Relaxed crystal structures

Lu3Ni3Al3H2 (P-62m), relaxed in r2SCAN:
{"group": "P-62m", "cell": {"a": 7.047, "c": 3.644}, "sites": [["Lu", "3f", 0.4106, 0, 0], ["Ni", "1a", 0, 0, 0], ["Ni", "2d", "1/3", "2/3", 0.5], ["Al", "3g", 0.7612, 0, 0.5], ["H", "2c", "1/3", "2/3", 0]]}

Ni2AlSi (P21), relaxed in r2SCAN:
{"group": "P2_1", "cell": {"a": 4.516, "b": 4.535, "c": 4.478, "beta": 88.04}, "sites": [["Ni", "2a", 0.1589, 0.145, 0.9046], ["Ni", "2a", 0.3593, 0.8556, 0.3873], ["Al", "2a", 0.847, 0.8539, 0.5942], ["Si", "2a", 0.6605, 0.1575, 0.1012]]}

Ni2Al3 (P-3m1), relaxed in r2SCAN:
{"group": "P-3m1", "cell": {"a": 4.007, "c": 4.861}, "sites": [["Ni", "2d", "1/3", "2/3", 0.1463], ["Al", "2d", "1/3", "2/3", 0.6483], ["Al", "1a", 0, 0, 0]]}

Co3NiAlSi3 (R3), relaxed in r2SCAN:
{"group": "R3", "cell": {"a": 6.228, "c": 7.778}, "sites": [["Ni", "3a", 0, 0, 0.148], ["Al", "3a", 0, 0, 0.8396], ["Co", "9b", -0.2629, -0.0175, 0.6099], ["Si", "9b", 0.2757, 0.0394, 0.3837]]}

Zr2Ni2AlSb (R3m), relaxed in r2SCAN:
{"group": "R3m", "cell": {"a": 4.248, "c": 20.963}, "sites": [["Al", "3a", 0, 0, 0], ["Sb", "3a", 0, 0, 0.5007], ["Zr", "3a", 0, 0, 0.255], ["Zr", "3a", 0, 0, 0.745], ["Ni", "3a", 0, 0, 0.1234], ["Ni", "3a", 0, 0, 0.627]]}

Ni3Al6Si (Fmm2), relaxed in r2SCAN:
{"group": "Fmm2", "cell": {"a": 11.679, "b": 11.669, "c": 8.247}, "sites": [["Ni", "4a", 0, 0, 0.34], ["Ni", "4a", 0, 0, 0.649], ["Ni", "16e", 0.1756, 0.1693, 0.0041], ["Si", "8d", 0.1574, 0, 0.1528], ["Al", "8d", 0.1699, 0, 0.8294], ["Al", "8c", 0, 0.1599, 0.1605], ["Al", "8c", 0, 0.157, 0.8378], ["Al", "16e", 0.1209, 0.1295, 0.5023], ["Al", "8b", 0.25, 0.25, 0.2547]]}

NiRh3AlSi3 (R3), relaxed in r2SCAN:
{"group": "R3", "cell": {"a": 6.562, "c": 8.171}, "sites": [["Ni", "3a", 0, 0, 0.146], ["Al", "3a", 0, 0, 0.8402], ["Rh", "9b", -0.2664, -0.0157, 0.6084], ["Si", "9b", 0.2862, 0.0462, 0.3802]]}

NiIr3AlSi3 (R3), relaxed in r2SCAN:
{"group": "R3", "cell": {"a": 6.606, "c": 8.233}, "sites": [["Ni", "3a", 0, 0, 0.146], ["Al", "3a", 0, 0, 0.8305], ["Ir", "9b", -0.2685, -0.0183, 0.5953], ["Si", "9b", 0.2894, 0.0489, 0.3664]]}

NiIrAlSi (P21), no spin, relaxed in r2SCAN:
{"group": "P2_1", "cell": {"a": 4.708, "b": 4.694, "c": 4.593, "beta": 88.37}, "sites": [["Ni", "2a", 0.141, 0.145, 0.9074], ["Ir", "2a", 0.3587, 0.8563, 0.3708], ["Al", "2a", 0.8518, 0.8484, 0.5942], ["Si", "2a", 0.681, 0.1614, 0.1051]]}

NiIr3AlSi3 (P21), no spin, relaxed in r2SCAN:
{"group": "P2_1", "cell": {"a": 9.417, "b": 4.717, "c": 4.677, "beta": 89.21}, "sites": [["Ni", "2a", 0.0674, 0.148, 0.9207], ["Ir", "2a", 0.5822, 0.1444, 0.9066], ["Ir", "2a", 0.1576, 0.8526, 0.3827], ["Ir", "2a", 0.6957, 0.8315, 0.388], ["Al", "2a", 0.4198, 0.8389, 0.5892], ["Si", "2a", 0.9275, 0.8423, 0.6049], ["Si", "2a", 0.3344, 0.1477, 0.0961], ["Si", "2a", 0.8345, 0.1596, 0.0988]]}

NiRh3AlSi3 (P21), relaxed in r2SCAN:
{"group": "P2_1", "cell": {"a": 9.325, "b": 4.677, "c": 4.661, "beta": 89.28}, "sites": [["Ni", "2a", 0.0657, 0.148, 0.9078], ["Rh", "2a", 0.579, 0.1523, 0.9019], ["Rh", "2a", 0.1622, 0.8669, 0.383], ["Rh", "2a", 0.695, 0.8523, 0.3848], ["Al", "2a", 0.4209, 0.8508, 0.5897], ["Si", "2a", 0.9262, 0.8526, 0.602], ["Si", "2a", 0.3335, 0.1611, 0.0972], ["Si", "2a", 0.8326, 0.1723, 0.0966]]}

Ni3Ir5Al3Si5 (P1), relaxed in r2SCAN:
{"group": "P1", "cell": {"a": 9.34, "b": 4.678, "c": 4.695, "alpha": 90.71, "beta": 89.73, "gamma": 89.21}, "sites": [["Ni", "1a", 0.0674, 0.148, 0.9207], ["Ni", "1a", 0.9336, 0.6702, 0.1074], ["Ir", "1a", 0.5603, 0.1558, 0.9098], ["Ir", "1a", 0.3993, 0.6597, 0.1074], ["Ni", "1a", 0.1473, 0.8712, 0.3983], ["Ir", "1a", 0.8324, 0.3744, 0.6344], ["Ir", "1a", 0.6794, 0.8424, 0.3989], ["Ir", "1a", 0.2881, 0.3546, 0.6081], ["Al", "1a", 0.4042, 0.8549, 0.595], ["Al", "1a", 0.5687, 0.3493, 0.4185], ["Si", "1a", 0.9192, 0.8629, 0.6061], ["Si", "1a", 0.0612, 0.353, 0.3965], ["Si", "1a", 0.3119, 0.1611, 0.1038], ["Si", "1a", 0.6538, 0.6601, 0.9178], ["Al", "1a", 0.8235, 0.1744, 0.1149], ["Si", "1a", 0.1558, 0.6813, 0.9171]]}
